Relaxed surfaces of NaCsS4Zr6P4Co2 (R-3m)

Miller indices refer to the conventional cell with roughly a = 3.8 Å, c = 83.0 Å. A slab's termination, or an adsorbate's site, needn't be the most stable one. Unless it was free, the lattice is the bulk crystal's, which may come from another functional.

A (0001) slab (4 Co, 2 Cs, 2 Na, 8 P, 8 S and 12 Zr atoms), relaxed in r2SCAN:
36
Lattice="3.7747 0 0 0 6.5379 0 0 0 44.0463" pbc="T T F"
Cs 0 6.51 8.398
S 0 2.201 10.757
S 1.887 5.428 10.783
Zr 1.887 1.116 12.268
Zr 0 4.333 12.284
P 0 6.537 13.709
P 1.887 3.271 13.763
Zr 0 2.157 15.229
Zr 1.887 5.47 15.23
Co 1.887 3.271 16.621
Co 0 6.536 16.667
P 0 4.358 17.045
P 1.887 1.091 17.053
Zr 0 2.182 18.659
Zr 1.887 5.446 18.665
S 0 0.001 20.18
S 1.887 3.268 20.175
Na 1.887 1.09 22.023
Na 0 4.359 22.023
S 0 2.178 23.867
S 1.887 5.449 23.872
Zr 1.887 3.271 25.381
Zr 0 6.535 25.387
P 1.887 1.088 26.993
P 0 4.359 27.001
Co 0 2.181 27.379
Co 1.887 5.446 27.425
Zr 0 0.022 28.817
Zr 1.887 3.247 28.816
P 0 2.181 30.337
P 1.887 5.446 30.283
Zr 1.887 1.063 31.778
Zr 0 4.384 31.762
S 1.887 3.29 33.264
S 0 6.516 33.289
Cs 0 2.208 35.648

A (0001) slab with Co2NaP4S4Zr6 beyond the crystal's formula (4 Co, 1 Cs, 2 Na, 8 P, 8 S and 12 Zr atoms), relaxed in r2SCAN:
35
Lattice="3.7747 0 0 -1.8873 3.269 0 0 0 66.5311" pbc="T T F"
S 0 0 8.123
Zr 0 2.179 9.513
P 1.887 1.09 11.045
Zr 0 0 12.6
Co 1.887 1.09 14.105
P 0 2.179 14.423
Zr 0 0 16.061
S 1.887 1.09 17.581
Na 0 2.179 19.404
S 0 0 21.276
Zr 1.887 1.09 22.787
P 0 2.179 24.4
Co 0 0 24.81
Zr 1.887 1.09 26.219
P 0 0 27.7
Zr 0 2.179 29.15
S 1.887 1.09 30.674
Cs 0 0 33.266
S 0 2.179 35.857
Zr 1.887 1.09 37.381
P 0 0 38.831
Zr 0 2.179 40.312
Co 0 0 41.721
P 1.887 1.09 42.131
Zr 0 2.179 43.744
S 0 0 45.255
Na 1.887 1.09 47.127
S 0 2.179 48.95
Zr 0 0 50.47
P 1.887 1.09 52.108
Co 0 2.179 52.426
Zr 0 0 53.932
P 0 2.179 55.486
Zr 1.887 1.09 57.018
S 0 0 58.408
